Crystal record: Ag2Hg2TiS4 (I-42m)

This crystal was built from Ag2Cu2TiS4 (I-42m; itself a constructed crystal) by replacing Cu by Hg.

We optimised the atoms and lattice with plane-wave PBEsol in Quantum ESPRESSO, keeping the symmetry. For comparison we relaxed it with the hybrid HSE06 (VASP) and the machine-learned potential PET-OMat-S.

Computing times, on virtual CPUs of a shared AMD EPYC server
Method | k-points | One run
PBEsol (Quantum ESPRESSO) | 6×6×6 | 4 min on 8 CPUs
r2SCAN (VASP) | 6×6×6 | not given
TM (VASP) | 6×6×6 | not given
HSE06 (VASP) | 3×3×3 | not given
PET-OMat-S | n/a | under 1 s on 1 CPU
One run is the wall time to compute the 9-atom cell from scratch, at fixed geometry with those k-points, plus any analysis of its bands, orbitals and charges, which differs between methods. Semilocal runs correct the energies, forces and stresses of HSE06 (VASP) for a coarse k-mesh, and a single run's time leaves them out.

The cell's proportions changed by 57% as it relaxed. A machine-learned potential finds that this structure, once disturbed, distorts and gains at least 149 meV per atom. The formation energy's elemental references include the S8 molecule.

data_Ag2Hg2TiS4
_symmetry_space_group_name_H-M 'I-42m'
_symmetry_Int_Tables_number 121
_cell_length_a 6.609
_cell_length_b 6.609
_cell_length_c 8.837
_cell_angle_alpha 90
_cell_angle_beta 90
_cell_angle_gamma 90
loop_
_atom_site_label
_atom_site_fract_x
_atom_site_fract_y
_atom_site_fract_z
S1 0.2963 0.2963 0.3542
Ti1 0 0 0
Hg1 0 0.5 0
Ag1 0 0 0.3401

Hg has 4 S at 2.70 Å.

At 0 K, PBEsol finds it unstable, with imaginary vibration at the zone centre (down to 59i cm⁻¹).

Property | Method and value
Formation energy (eV/atom) | PBEsol gives −0.263, HSE06 gives −0.293, PET-OMat-S gives −0.253
Volume per atom (Å³) | PBEsol gives 21.45, HSE06 gives 24.84, PET-OMat-S gives 23.35
Highest TO phonon at Γ (cm⁻¹) | PBEsol gives 374, PET-OMat-S gives 363

It has no band gap in PBEsol. It has none in HSE06 either. The hybrid B3LYP in the program VASP has no result, as it ends with partly filled bands, in which exact exchange at long range can trap a run.